Relaxed structures: Fm-3m TaN(100) on Fm-3m Xe(100)

2 cells of TaN(100) on 1 of Xe(100), with [010] along [011]; the film is strained by −1.4% and −1.4% in the plane and +0.9% along its normal. The learned potential PET-MAD placed the film on the substrate, for up to three pairs of terminations. DFT then relaxed up to 6 Å on each side of the interface, with the rest of the substrate held and the rest of the film rigid, and the same atoms of each slab alone.

The interface (12 N, 12 Ta and 6 Xe atoms), relaxed in r2SCAN+rVV10:
30
Lattice="4.3282 0 0 0 4.3282 0 0 0 44.8" pbc="T T F"
Xe 2.141 2.17 6.921
Xe 4.317 4.323 10.08
Xe 2.164 2.164 13.199
Xe 0 0 16.26
Xe 2.137 2.151 19.441
Xe 0.05 0.014 22.448
N 2.185 0.016 25.546
N 4.327 2.179 25.536
Ta 0.027 0.015 25.942
Ta 2.161 2.18 25.947
Ta 2.093 0.007 27.853
Ta 0.062 2.182 27.851
N 4.26 0.018 28.098
N 2.228 2.172 28.088
N 2.166 0.017 30.075
N 0.019 2.184 30.074
Ta 0.004 0.022 30.389
Ta 2.19 2.182 30.395
Ta 4.239 2.143 32.34
Ta 2.075 4.307 32.34
N 2.068 2.142 32.588
N 4.232 4.307 32.588
N 4.275 2.162 34.581
N 2.111 4.326 34.581
Ta 2.111 2.16 34.844
Ta 4.276 4.324 34.844
Ta 4.251 2.143 36.778
Ta 2.087 4.307 36.778
N 2.088 2.145 37.151
N 4.252 4.309 37.151

The slab of Fm-3m Xe(100) alone (6 Xe atoms), relaxed in r2SCAN+rVV10:
6
Lattice="4.3282 0 0 0 4.3282 0 0 0 28.8" pbc="T T F"
Xe 2.141 2.17 6.591
Xe 4.317 4.323 9.749
Xe 2.164 2.164 12.869
Xe 0 0 15.93
Xe 2.167 2.17 19.048
Xe 0.022 0.011 22.209

The strained slab of Fm-3m TaN(100) alone (12 N and 12 Ta atoms), relaxed in r2SCAN+rVV10:
24
Lattice="4.3282 0 0 0 4.3282 0 0 0 25.6" pbc="T T F"
N 2.193 0.03 6.99
N 0.031 2.195 6.991
Ta 0.033 0.03 7.407
Ta 2.192 2.194 7.405
Ta 2.125 0.03 9.309
Ta 0.093 2.196 9.31
N 4.291 0.032 9.555
N 2.256 2.194 9.552
N 2.148 0.032 11.538
N 0.084 2.199 11.535
Ta 4.305 0.036 11.844
Ta 2.259 2.197 11.847
Ta 2.164 0.026 13.796
Ta 0 2.19 13.796
N 4.322 0.025 14.044
N 2.158 2.189 14.044
N 2.2 0.044 16.037
N 0.036 2.208 16.037
Ta 0.037 0.043 16.3
Ta 2.201 2.207 16.3
Ta 2.177 0.026 18.233
Ta 0.013 2.19 18.233
N 0.013 0.028 18.607
N 2.177 2.192 18.607
